Relaxed structures: Pnma BaCu2S2(100) on Pm-3m BaSnO3(100)

2 cells of BaCu2S2(100) on 5 of BaSnO3(100), with [010] along [010]; the film is strained by +3.0% and −0.1% in the plane and −1.4% along its normal. The learned potential PET-MAD placed the film on the substrate, for up to three pairs of terminations. DFT then relaxed up to 6 Å on each side of the interface, with the rest of the substrate held and the rest of the film rigid, and the same atoms of each slab alone.

The interface (45 Ba, 40 Cu, 75 O, 40 S and 25 Sn atoms), relaxed in r2SCAN+rVV10:
225
Lattice="4.1233 0 0 0 20.6164 0 0 0 56" pbc="T T F"
O 2.059 2.06 6.891
O 2.059 6.183 6.891
O 2.059 10.307 6.891
O 2.059 14.43 6.891
O 2.059 18.553 6.891
Ba 0.001 -0.001 7.015
Ba 0.001 4.122 7.015
Ba 0.001 8.245 7.015
Ba 0.001 12.369 7.015
Ba 0.001 16.492 7.015
Sn 2.061 2.059 8.93
Sn 2.061 6.183 8.93
Sn 2.061 10.306 8.93
Sn 2.061 14.429 8.93
Sn 2.061 18.552 8.93
O 2.062 -0.002 8.951
O 0 2.06 8.951
O 2.062 4.122 8.951
O 0 6.183 8.951
O 2.062 8.245 8.951
O 0 10.307 8.951
O 2.062 12.368 8.951
O 0 14.43 8.951
O 2.062 16.491 8.951
O 0 18.553 8.951
O 2.061 2.062 11.001
Ba 4.121 4.12 11.03
O 2.061 6.185 11.001
Ba 4.121 8.244 11.03
O 2.061 10.309 11.001
Ba 4.121 12.367 11.03
O 2.061 14.432 11.001
Ba 4.121 16.49 11.03
O 2.061 18.555 11.001
Ba 4.121 20.614 11.03
O 2.062 0 13.064
O 0 2.062 13.064
Sn 2.062 2.062 13.064
O 2.062 4.123 13.064
O 0 6.185 13.064
Sn 2.062 6.185 13.064
O 2.062 8.246 13.064
O 0 10.308 13.064
Sn 2.062 10.308 13.064
O 2.062 12.37 13.064
O 0 14.431 13.064
Sn 2.062 14.431 13.064
O 2.062 16.493 13.064
O 0 18.555 13.064
Sn 2.062 18.555 13.064
Ba 0 0 15.126
O 2.062 2.062 15.126
Ba 0 4.123 15.126
O 2.062 6.185 15.126
Ba 0 8.246 15.126
O 2.062 10.308 15.126
Ba 0 12.37 15.126
O 2.062 14.431 15.126
Ba 0 16.493 15.126
O 2.062 18.555 15.126
O 2.062 0 17.187
O 0 2.062 17.187
Sn 2.062 2.062 17.187
O 2.062 4.123 17.187
O 0 6.185 17.187
Sn 2.062 6.185 17.187
O 2.062 8.246 17.187
O 0 10.308 17.187
Sn 2.062 10.308 17.187
O 2.062 12.37 17.187
O 0 14.431 17.187
Sn 2.062 14.431 17.187
O 2.062 16.493 17.187
O 0 18.555 17.187
Sn 2.062 18.555 17.187
Ba 0 0 19.249
O 2.062 2.062 19.249
Ba 0 4.123 19.249
O 2.062 6.185 19.249
Ba 0 8.246 19.249
O 2.062 10.308 19.249
Ba 0 12.37 19.249
O 2.062 14.431 19.249
Ba 0 16.493 19.249
O 2.062 18.555 19.249
O 0.002 2.033 21.345
Sn 2.063 2.054 21.319
O 2.062 4.101 21.285
Sn 2.059 6.173 21.285
O 4.121 6.178 21.274
O 2.059 8.256 21.303
Sn 2.059 10.325 21.289
O 4.121 10.323 21.309
O 2.061 12.383 21.265
Sn 2.062 14.424 21.326
Sn 2.068 18.546 21.336
O 0 14.44 21.369
O 2.065 16.482 21.387
O 0.006 18.544 21.353
O 2.066 20.61 21.362
O 2.057 6.071 23.311
Ba 4.116 8.225 23.265
O 2.056 10.521 23.339
O 2.065 2.07 23.419
Ba 4.122 4.169 23.351
Ba 4.12 12.355 23.371
O 2.06 14.309 23.443
Ba 0.008 16.467 23.435
O 2.079 18.556 23.429
Ba 0.01 20.591 23.409
O 2.054 8.287 24.902
O 4.115 6.127 25.259
Sn 2.049 10.211 25.348
Sn 2.053 6.345 25.367
O 0.026 18.561 25.433
Sn 2.067 2.128 25.453
Sn 2.059 14.285 25.512
O 2.07 16.39 25.525
Sn 2.088 18.522 25.501
O 2.073 0.072 25.605
O 2.059 4.175 25.561
O 4.111 10.297 25.583
O 0.005 2.128 25.686
O 4.12 14.297 25.672
O 2.048 12.222 25.831
Ba 4.115 4.457 27.37
Ba 0.037 0.07 27.602
Ba 0.014 16.315 27.558
S 2.046 6.856 27.826
Ba 4.076 11.871 27.834
S 2.094 18.481 28.005
S 2.04 2.422 28.579
Cu 4.115 7.342 28.677
S 2.023 14.129 28.811
Cu 4.053 2.425 29.759
S 1.947 10.398 29.862
Cu 4.071 14.39 30.078
Cu 3.146 18.611 30.132
Cu 1.922 8.143 30.307
S 1.765 20.342 30.654
Cu 1.923 12.505 30.795
S 3.981 16.674 30.766
S 3.971 7.154 30.879
Cu 1.944 1.979 31.154
Cu 1.177 18.297 31.514
S 3.973 13.049 31.936
S 3.974 2.908 31.964
Ba 3.952 9.986 32.393
Ba 1.898 5.305 32.485
Ba 1.91 15.335 32.743
Ba 3.836 20.559 33.038
S 1.849 8.015 33.734
S 1.849 18.324 33.734
Cu 3.912 2.819 34.383
Cu 3.912 13.127 34.383
Cu 3.909 7.231 34.612
Cu 3.909 17.539 34.612
S 1.849 1.592 34.946
S 1.849 11.901 34.946
S 3.908 5 35.316
S 3.908 15.308 35.316
Cu 1.848 9.671 35.65
Cu 1.848 19.979 35.65
Cu 1.847 3.774 35.877
Cu 1.847 14.082 35.877
S 3.909 8.885 36.523
S 3.909 19.194 36.523
Ba 1.848 6.668 37.287
Ba 1.848 16.976 37.287
Ba 3.91 1.515 37.502
Ba 3.91 11.823 37.502
S 1.847 3.733 38.266
S 1.847 14.041 38.266
Cu 3.906 8.926 38.908
Cu 3.906 19.235 38.908
Cu 3.91 4.518 39.139
Cu 3.91 14.826 39.139
S 1.847 10.156 39.476
S 1.847 20.464 39.476
S 3.912 6.749 39.842
S 3.912 17.057 39.842
Cu 1.848 2.08 40.177
Cu 1.848 12.388 40.177
Cu 1.847 7.971 40.406
Cu 1.847 18.279 40.406
S 3.91 2.863 41.056
S 3.91 13.172 41.056
Ba 1.847 5.08 41.823
Ba 1.847 15.388 41.823
Ba 3.908 10.232 42.025
Ba 3.908 20.541 42.025
S 1.849 8.015 42.794
S 1.849 18.324 42.794
Cu 3.912 2.819 43.443
Cu 3.912 13.127 43.443
Cu 3.909 7.231 43.672
Cu 3.909 17.539 43.672
S 1.849 1.592 44.006
S 1.849 11.901 44.006
S 3.908 5 44.376
S 3.908 15.308 44.376
Cu 1.848 9.666 44.687
Cu 1.848 19.974 44.687
Cu 1.841 3.782 44.953
Cu 1.841 14.09 44.953
S 3.91 8.912 45.519
S 3.91 19.22 45.519
Ba 1.846 6.727 46.292
Ba 1.846 17.035 46.292
Ba 3.908 1.493 46.459
Ba 3.908 11.801 46.459
S 1.847 3.815 47.516
S 1.847 14.124 47.516
Cu 3.902 9.001 47.942
Cu 3.902 19.309 47.942
Cu 3.911 4.724 48.111
Cu 3.911 15.033 48.111
S 1.849 10.18 48.512
S 1.849 20.488 48.512
Cu 1.842 2.015 48.729
Cu 1.842 12.323 48.729
S 3.911 6.856 48.895
S 3.911 17.165 48.895
Cu 1.847 7.888 49.12
Cu 1.847 18.196 49.12

The strained slab of Pnma BaCu2S2(100) alone (20 Ba, 40 Cu and 40 S atoms), relaxed in r2SCAN+rVV10:
100
Lattice="4.1233 0 0 0 20.6164 0 0 0 35.84" pbc="T T F"
S 3.876 8.781 7.137
S 3.796 19.081 7.143
Ba 1.8 6.749 7.812
Ba 1.72 17.039 7.798
Ba 3.967 1.28 8.2
Ba 3.951 11.599 8.178
S 1.878 13.943 8.65
S 1.894 3.643 8.659
Cu 3.73 8.708 9.431
Cu 3.603 18.977 9.429
Cu 3.948 4.437 9.51
Cu 3.927 14.729 9.512
S 1.894 10.133 10.094
S 1.899 20.461 10.12
S 3.941 6.629 10.383
S 3.925 16.918 10.373
Cu 1.89 2.15 10.689
Cu 1.878 12.437 10.684
Cu 1.711 7.984 10.963
Cu 1.609 18.314 10.965
S 3.95 2.814 11.578
S 3.938 13.115 11.571
Ba 1.876 5.036 12.326
Ba 1.867 15.344 12.321
Ba 3.905 10.197 12.587
Ba 3.895 20.512 12.596
S 1.85 7.963 13.319
S 1.85 18.271 13.319
Cu 3.912 2.767 13.967
Cu 3.912 13.075 13.967
Cu 3.909 7.179 14.196
Cu 3.909 17.487 14.196
S 1.85 1.54 14.53
S 1.85 11.848 14.53
S 3.909 4.948 14.9
S 3.909 15.256 14.9
Cu 1.849 9.619 15.234
Cu 1.849 19.927 15.234
Cu 1.848 3.721 15.462
Cu 1.848 14.03 15.462
S 3.91 8.833 16.108
S 3.91 19.142 16.108
Ba 1.849 6.615 16.871
Ba 1.849 16.924 16.871
Ba 3.911 1.463 17.086
Ba 3.911 11.771 17.086
S 1.847 3.68 17.85
S 1.847 13.989 17.85
Cu 3.907 8.874 18.492
Cu 3.907 19.182 18.492
Cu 3.911 4.466 18.724
Cu 3.911 14.774 18.724
S 1.848 10.104 19.061
S 1.848 20.412 19.061
S 3.912 6.697 19.426
S 3.912 17.005 19.426
Cu 1.849 2.028 19.762
Cu 1.849 12.336 19.762
Cu 1.847 7.919 19.991
Cu 1.847 18.227 19.991
S 3.911 2.811 20.64
S 3.911 13.12 20.64
Ba 1.848 5.028 21.408
Ba 1.848 15.336 21.408
Ba 3.909 10.18 21.609
Ba 3.909 20.488 21.609
S 1.85 7.963 22.378
S 1.85 18.271 22.378
Cu 3.912 2.767 23.027
Cu 3.912 13.075 23.027
Cu 3.909 7.179 23.256
Cu 3.909 17.487 23.256
S 1.85 1.54 23.59
S 1.85 11.848 23.59
S 3.909 4.948 23.96
S 3.909 15.256 23.96
Cu 1.849 9.614 24.271
Cu 1.849 19.922 24.271
Cu 1.842 3.73 24.537
Cu 1.842 14.038 24.537
S 3.911 8.86 25.103
S 3.911 19.168 25.103
Ba 1.847 6.675 25.876
Ba 1.847 16.983 25.876
Ba 3.908 1.44 26.044
Ba 3.908 11.749 26.044
S 1.847 3.763 27.1
S 1.847 14.072 27.1
Cu 3.903 8.948 27.526
Cu 3.903 19.257 27.526
Cu 3.912 4.672 27.695
Cu 3.912 14.98 27.695
S 1.85 10.128 28.096
S 1.85 20.436 28.096
Cu 1.843 1.963 28.313
Cu 1.843 12.271 28.313
S 3.912 6.804 28.479
S 3.912 17.113 28.479
Cu 1.848 7.836 28.704
Cu 1.848 18.144 28.704

The interface (45 Ba, 40 Cu, 75 O, 40 S and 25 Sn atoms), relaxed in r2SCAN+rVV10:
225
Lattice="4.1233 0 0 0 20.6164 0 0 0 56" pbc="T T F"
O 2.059 2.06 6.869
O 2.059 6.183 6.869
O 2.059 10.307 6.869
O 2.059 14.43 6.869
O 2.059 18.553 6.869
Ba 0.001 -0.001 6.993
Ba 0.001 4.122 6.993
Ba 0.001 8.245 6.993
Ba 0.001 12.369 6.993
Ba 0.001 16.492 6.993
O 2.062 -0.002 8.93
O 0 2.06 8.929
Sn 2.061 2.059 8.908
O 2.062 4.122 8.93
O 0 6.183 8.929
Sn 2.061 6.183 8.908
O 2.062 8.245 8.93
O 0 10.307 8.929
Sn 2.061 10.306 8.908
O 2.062 12.368 8.93
O 0 14.43 8.929
Sn 2.061 14.429 8.908
O 2.062 16.491 8.93
O 0 18.553 8.929
Sn 2.061 18.552 8.908
O 2.061 2.062 10.979
Ba 4.121 4.12 11.008
O 2.061 6.185 10.979
Ba 4.121 8.244 11.008
O 2.061 10.309 10.979
Ba 4.121 12.367 11.008
O 2.061 14.432 10.979
Ba 4.121 16.49 11.008
O 2.061 18.555 10.979
Ba 4.121 20.614 11.008
O 2.062 0 13.042
O 0 2.062 13.042
Sn 2.062 2.062 13.042
O 2.062 4.123 13.042
O 0 6.185 13.042
Sn 2.062 6.185 13.042
O 2.062 8.246 13.042
O 0 10.308 13.042
Sn 2.062 10.308 13.042
O 2.062 12.37 13.042
O 0 14.431 13.042
Sn 2.062 14.431 13.042
O 2.062 16.493 13.042
O 0 18.555 13.042
Sn 2.062 18.555 13.042
Ba 0 0 15.104
O 2.062 2.062 15.104
Ba 0 4.123 15.104
O 2.062 6.185 15.104
Ba 0 8.246 15.104
O 2.062 10.308 15.104
Ba 0 12.37 15.104
O 2.062 14.431 15.104
Ba 0 16.493 15.104
O 2.062 18.555 15.104
O 2.062 0 17.165
O 0 2.062 17.165
Sn 2.062 2.062 17.165
O 2.062 4.123 17.165
O 0 6.185 17.165
Sn 2.062 6.185 17.165
O 2.062 8.246 17.165
O 0 10.308 17.165
Sn 2.062 10.308 17.165
O 2.062 12.37 17.165
O 0 14.431 17.165
Sn 2.062 14.431 17.165
O 2.062 16.493 17.165
O 0 18.555 17.165
Sn 2.062 18.555 17.165
Ba 0 0 19.227
O 2.062 2.062 19.227
Ba 0 4.123 19.227
O 2.062 6.185 19.227
Ba 0 8.246 19.227
O 2.062 10.308 19.227
Ba 0 12.37 19.227
O 2.062 14.431 19.227
Ba 0 16.493 19.227
O 2.062 18.555 19.227
O 0 2.051 21.284
Sn 2.062 2.064 21.284
O 2.062 4.124 21.279
O 0 6.191 21.261
Sn 2.062 6.191 21.263
O 2.062 8.256 21.257
O 0 10.312 21.292
Sn 2.062 10.303 21.276
O 2.062 12.364 21.29
O 0 14.438 21.312
Sn 2.062 14.422 21.302
O 2.062 16.491 21.349
O 0 18.537 21.322
Sn 2.062 18.56 21.301
O 2.062 20.614 21.275
O 2.062 1.996 23.346
Ba 0 4.157 23.315
O 2.062 6.263 23.293
Ba 0 8.201 23.333
O 2.062 10.319 23.347
Ba 0 0.051 23.358
Ba 0 12.35 23.362
O 2.062 14.329 23.386
Ba 0 16.462 23.379
O 2.062 18.666 23.391
O 2.062 4.208 25.111
O 2.062 16.517 25.226
O 0 2.044 25.321
Sn 2.062 6.184 25.343
O 2.062 8.186 25.329
Sn 2.062 2.231 25.396
O 0 6.181 25.352
Sn 2.062 10.159 25.364
O 0.001 14.231 25.357
Sn 2.062 18.539 25.422
O 0.001 10.279 25.489
Sn 2.062 14.47 25.452
O 2.062 0.058 25.659
O 2.062 12.178 25.699
O 0 18.692 25.697
Ba 0 0.353 27.369
Ba 0.001 12.114 27.428
S 2.063 14.499 27.938
S 2.062 2.796 27.991
Cu 0 3.873 28.207
Cu 0.001 8.396 28.449
Cu 0.001 15.258 28.352
S 2.063 9.497 28.597
Cu 2.062 6.901 28.869
S 0.001 6.012 29.096
Cu 0 18.318 29.097
S 2.062 19.468 29.226
Cu 2.062 1.216 29.894
Cu 2.062 11.266 30.095
S 0 16.383 30.204
Cu 2.061 17.458 30.434
S 0 1.857 30.828
S 0 12.07 30.759
Ba 2.062 4.246 31.267
Ba 2.062 14.393 31.514
Ba 4.123 9.076 31.716
Ba 0 19.601 31.94
S 2.061 7.016 32.615
S 2.061 17.353 32.755
Cu 0.002 1.841 33.19
Cu 0.002 12.149 33.19
Cu 4.122 6.253 33.418
Cu 4.122 16.561 33.418
S 2.063 0.614 33.753
S 2.063 10.922 33.753
S 4.122 4.021 34.123
S 4.122 14.329 34.123
Cu 2.062 8.693 34.456
Cu 2.062 19.001 34.456
Cu 2.061 2.795 34.684
Cu 2.061 13.103 34.684
S 0 7.907 35.33
S 0 18.215 35.33
Ba 2.062 5.689 36.094
Ba 2.062 15.997 36.094
Ba 0.001 0.537 36.309
Ba 0.001 10.845 36.309
S 2.061 2.754 37.072
S 2.061 13.062 37.072
Cu 4.12 7.948 37.715
Cu 4.12 18.256 37.715
Cu 0.001 3.54 37.946
Cu 0.001 13.848 37.946
S 2.061 9.177 38.283
S 2.061 19.485 38.283
S 0.002 5.77 38.649
S 0.002 16.078 38.649
Cu 2.062 1.101 38.984
Cu 2.062 11.41 38.984
Cu 2.06 6.993 39.213
Cu 2.06 17.301 39.213
S 0 1.885 39.863
S 0 12.193 39.863
Ba 2.061 4.101 40.63
Ba 2.061 14.41 40.63
Ba 4.122 9.254 40.832
Ba 4.122 19.562 40.832
S 2.063 7.037 41.601
S 2.063 17.345 41.601
Cu 0.002 1.841 42.25
Cu 0.002 12.149 42.25
Cu 4.122 6.253 42.478
Cu 4.122 16.561 42.478
S 2.063 0.614 42.812
S 2.063 10.922 42.812
S 4.122 4.021 43.182
S 4.122 14.329 43.182
Cu 2.062 8.693 43.516
Cu 2.062 19.001 43.516
Cu 2.061 2.795 43.744
Cu 2.061 13.103 43.744
S 0.001 7.907 44.335
S 0.001 18.215 44.335
Ba 2.061 5.747 44.956
Ba 2.061 16.055 44.956
Ba 4.123 0.446 45.622
Ba 4.123 10.754 45.622
S 2.059 2.811 46.064
S 2.059 13.119 46.064
Cu 4.121 3.625 46.651
Cu 4.119 7.848 46.744
Cu 4.121 13.933 46.651
Cu 4.119 18.156 46.744
S 2.06 8.859 47.274
S 2.06 19.167 47.274
S 4.122 5.581 47.863
Cu 2.059 6.703 47.938
S 4.122 15.889 47.863
Cu 2.059 17.012 47.938
Cu 2.061 0.334 48.621
Cu 2.061 10.643 48.621
S 0 1.292 49.007
S 0 11.6 49.007
Ba 2.061 3.455 49.168
Ba 2.061 13.764 49.168

The strained slab of Pnma BaCu2S2(100) alone (20 Ba, 40 Cu and 40 S atoms), relaxed in r2SCAN+rVV10:
100
Lattice="4.1233 0 0 0 20.6164 0 0 0 34.56" pbc="T T F"
Ba 4.122 1.188 6.586
Ba 4.121 11.495 6.587
S 2.061 3.363 6.76
S 2.06 13.67 6.761
Cu 4.122 4.294 7.106
Cu 4.122 14.601 7.106
Cu 4.12 8.245 7.809
S 2.059 9.351 7.848
Cu 4.121 18.554 7.808
S 2.06 19.66 7.847
S 4.123 6.089 8.455
S 0 16.397 8.454
Cu 2.061 7.119 8.961
Cu 2.061 17.427 8.96
Cu 2.061 0.999 9.081
Cu 2.06 11.307 9.082
S 4.122 1.807 9.669
S 4.122 12.115 9.669
Ba 2.061 4.173 10.128
Ba 2.061 14.482 10.128
Ba 4.123 9.191 10.776
Ba 0 19.499 10.775
S 2.061 7.016 11.404
S 2.061 17.324 11.404
Cu 0.002 1.839 12.005
Cu 0.002 12.148 12.005
Cu 4.122 6.252 12.233
Cu 4.122 16.56 12.233
S 2.062 0.613 12.567
S 2.062 10.921 12.567
S 4.121 4.02 12.937
S 4.121 14.328 12.937
Cu 2.062 8.691 13.271
Cu 2.062 19 13.271
Cu 2.061 2.794 13.499
Cu 2.061 13.102 13.499
S 0 7.906 14.145
S 0 18.214 14.145
Ba 2.062 5.688 14.909
Ba 2.062 15.996 14.909
Ba 0.001 0.535 15.124
Ba 0.001 10.844 15.124
S 2.06 2.753 15.887
S 2.06 13.061 15.887
Cu 4.12 7.947 16.53
Cu 4.12 18.255 16.53
Cu 0 3.539 16.761
Cu 0 13.847 16.761
S 2.061 9.176 17.098
S 2.061 19.484 17.098
S 0.002 5.769 17.464
S 0.002 16.077 17.464
Cu 2.061 1.1 17.799
Cu 2.061 11.409 17.799
Cu 2.06 6.992 18.028
Cu 2.06 17.3 18.028
S 0 1.884 18.677
S 0 12.192 18.677
Ba 2.061 4.1 19.445
Ba 2.061 14.409 19.445
Ba 4.122 9.253 19.646
Ba 4.122 19.561 19.646
S 2.062 7.036 20.416
S 2.062 17.344 20.416
Cu 0.002 1.839 21.064
Cu 0.002 12.148 21.064
Cu 4.122 6.252 21.293
Cu 4.122 16.56 21.293
S 2.062 0.613 21.627
S 2.062 10.921 21.627
S 4.121 4.02 21.997
S 4.121 14.328 21.997
Cu 2.062 8.691 22.331
Cu 2.062 19 22.331
Cu 2.061 2.794 22.559
Cu 2.061 13.102 22.559
S 0 7.906 23.15
S 0 18.214 23.15
Ba 2.061 5.746 23.771
Ba 2.061 16.054 23.771
Ba 4.122 0.445 24.437
Ba 4.122 10.753 24.437
S 2.059 2.809 24.879
S 2.059 13.118 24.879
Cu 4.121 3.624 25.465
Cu 4.121 13.932 25.465
Cu 4.119 7.847 25.558
Cu 4.119 18.155 25.558
S 2.06 8.858 26.088
S 2.06 19.166 26.088
S 4.122 5.58 26.677
S 4.122 15.888 26.677
Cu 2.058 6.702 26.752
Cu 2.058 17.01 26.752
Cu 2.061 0.333 27.436
Cu 2.061 10.642 27.436
S 4.123 1.291 27.821
S 4.123 11.599 27.821
Ba 2.06 3.454 27.983
Ba 2.06 13.762 27.983

The interface (45 Ba, 40 Cu, 75 O, 40 S and 25 Sn atoms), relaxed in r2SCAN+rVV10:
225
Lattice="4.1233 0 0 0 20.6164 0 0 0 56" pbc="T T F"
O 2.059 2.06 6.915
O 2.059 6.183 6.915
O 2.059 10.307 6.915
O 2.059 14.43 6.915
O 2.059 18.553 6.915
Ba 0.001 -0.001 7.039
Ba 0.001 4.122 7.039
Ba 0.001 8.245 7.039
Ba 0.001 12.369 7.039
Ba 0.001 16.492 7.039
O 2.062 -0.002 8.976
O 0 2.06 8.975
Sn 2.061 2.059 8.954
O 2.062 4.122 8.976
O 0 6.183 8.975
Sn 2.061 6.183 8.954
O 2.062 8.245 8.976
O 0 10.307 8.975
Sn 2.061 10.306 8.954
O 2.062 12.368 8.976
O 0 14.43 8.975
Sn 2.061 14.429 8.954
O 2.062 16.491 8.976
O 0 18.553 8.975
Sn 2.061 18.552 8.954
O 2.061 2.062 11.025
O 2.061 6.185 11.025
O 2.061 10.309 11.025
O 2.061 14.432 11.025
O 2.061 18.555 11.025
Ba 4.121 4.12 11.054
Ba 4.121 8.244 11.054
Ba 4.121 12.367 11.054
Ba 4.121 16.49 11.054
Ba 4.121 20.614 11.054
O 2.062 0 13.088
O 0 2.062 13.088
Sn 2.062 2.062 13.088
O 2.062 4.123 13.088
O 0 6.185 13.088
Sn 2.062 6.185 13.088
O 2.062 8.246 13.088
O 0 10.308 13.088
Sn 2.062 10.308 13.088
O 2.062 12.37 13.088
O 0 14.431 13.088
Sn 2.062 14.431 13.088
O 2.062 16.493 13.088
O 0 18.555 13.088
Sn 2.062 18.555 13.088
Ba 0 0 15.15
O 2.062 2.062 15.15
Ba 0 4.123 15.15
O 2.062 6.185 15.15
Ba 0 8.246 15.15
O 2.062 10.308 15.15
Ba 0 12.37 15.15
O 2.062 14.431 15.15
Ba 0 16.493 15.15
O 2.062 18.555 15.15
O 2.062 0 17.211
O 0 2.062 17.211
Sn 2.062 2.062 17.211
O 2.062 4.123 17.211
O 0 6.185 17.211
Sn 2.062 6.185 17.211
O 2.062 8.246 17.211
O 0 10.308 17.211
Sn 2.062 10.308 17.211
O 2.062 12.37 17.211
O 0 14.431 17.211
Sn 2.062 14.431 17.211
O 2.062 16.493 17.211
O 0 18.555 17.211
Sn 2.062 18.555 17.211
Ba 0 0 19.273
O 2.062 2.062 19.273
Ba 0 4.123 19.273
O 2.062 6.185 19.273
Ba 0 8.246 19.273
O 2.062 10.308 19.273
Ba 0 12.37 19.273
O 2.062 14.431 19.273
Ba 0 16.493 19.273
O 2.062 18.555 19.273
O 0 2.054 21.324
Sn 2.062 2.064 21.317
O 2.062 4.129 21.288
Sn 2.062 6.181 21.333
O 0 10.298 21.348
Sn 2.062 10.313 21.347
O 0 14.428 21.334
Sn 2.062 14.434 21.33
O 2.062 16.484 21.292
O 0 18.547 21.335
Sn 2.062 18.533 21.337
O 2.062 20.601 21.347
O 0 6.192 21.367
O 2.062 8.244 21.36
O 2.062 12.375 21.358
Ba 0 20.593 23.32
O 2.062 2.196 23.359
Ba 0 4.098 23.371
O 2.062 6.091 23.41
Ba 0 8.266 23.388
O 2.062 10.326 23.422
Ba 0 12.391 23.409
O 2.062 14.522 23.404
Ba 0 16.485 23.378
O 2.062 18.358 23.424
O 2.062 20.595 24.972
O 2.062 8.2 25.251
Sn 2.062 1.991 25.402
O 0.001 10.515 25.44
O 0.001 14.538 25.351
O 0 1.834 25.462
Sn 2.062 6.188 25.453
Sn 2.062 10.237 25.501
O 2.064 12.414 25.49
Sn 2.062 14.454 25.459
O 0 18.391 25.516
Sn 2.061 18.644 25.489
O 2.062 4.058 25.578
O 0 5.991 25.644
O 2.065 16.484 25.962
Cu 4.122 12.008 26.788
Cu 0.001 4.447 26.86
Cu 4.115 16.958 27.027
Cu 0.001 0.789 27.35
S 2.063 20.207 27.889
S 2.063 9.985 27.976
S 0.001 2.972 28.417
Cu 2.063 1.895 28.49
S 0.002 13.31 28.472
Cu 2.063 18.007 28.457
Cu 2.063 7.768 28.603
Cu 2.063 12.167 28.694
S 0.001 7.003 29.236
S 0.003 17.27 29.226
Ba 2.063 4.763 30.032
Ba 2.064 15.049 30.041
Ba 0.002 9.999 30.266
Ba 0.002 20.236 30.348
S 2.063 1.817 31.116
S 2.064 12.164 31.204
Cu 0 7.011 31.616
Cu 4.123 17.306 31.751
Cu 0.002 2.612 31.897
Cu 0.002 12.901 31.986
S 2.062 8.238 32.265
S 2.062 18.546 32.265
S 0.004 4.831 32.631
S 0.004 15.139 32.631
Cu 2.063 0.162 32.966
Cu 2.063 10.47 32.966
Cu 2.062 6.053 33.196
Cu 2.062 16.361 33.196
S 0.002 0.945 33.845
S 0.002 11.254 33.845
Ba 2.063 3.162 34.612
Ba 2.063 13.47 34.612
Ba 0 8.314 34.814
Ba 0 18.622 34.814
S 2.064 6.097 35.583
S 2.064 16.405 35.583
Cu 0.004 0.901 36.232
Cu 0.004 11.209 36.232
Cu 0 5.313 36.461
Cu 0 15.621 36.461
S 2.064 9.982 36.795
S 2.064 20.291 36.795
S 0 3.082 37.165
S 0 13.39 37.165
Cu 2.063 7.753 37.498
Cu 2.063 18.061 37.498
Cu 2.062 1.855 37.726
Cu 2.062 12.164 37.726
S 0.002 6.967 38.373
S 0.002 17.276 38.373
Ba 2.063 4.749 39.136
Ba 2.063 15.058 39.136
Ba 0.002 9.905 39.351
Ba 0.002 20.213 39.351
S 2.062 1.814 40.115
S 2.062 12.123 40.115
Cu 4.121 7.008 40.757
Cu 4.121 17.316 40.757
Cu 0.002 2.6 40.988
Cu 0.002 12.908 40.988
S 2.062 8.238 41.325
S 2.062 18.546 41.325
S 0.004 4.831 41.691
S 0.004 15.139 41.691
Cu 2.063 0.162 42.026
Cu 2.063 10.47 42.026
Cu 2.062 6.053 42.256
Cu 2.062 16.361 42.256
S 0.002 0.945 42.905
S 0.002 11.254 42.905
Ba 2.063 3.162 43.672
Ba 2.063 13.47 43.672
Ba 0.002 8.322 43.901
Ba 0.002 18.63 43.901
S 2.067 6.104 44.637
S 2.067 16.412 44.637
Cu 4.1 0.902 45.259
Cu 4.1 11.211 45.259
Cu 0.005 5.411 45.508
Cu 0.005 15.72 45.508
S 2.065 9.953 45.844
S 2.065 20.261 45.844
S 0.002 3.105 46.131
S 0.002 13.413 46.131
Cu 2.062 7.763 46.692
Cu 2.062 18.071 46.692
Cu 2.022 1.777 46.799
Cu 2.022 12.085 46.799
S 0.003 6.961 47.529
S 0.003 17.269 47.529
Ba 2.067 4.635 48.04
Ba 2.067 14.943 48.04
Ba 4.109 10.099 48.415
Ba 4.109 20.407 48.415
S 2.05 1.808 49.105
S 2.05 12.116 49.105
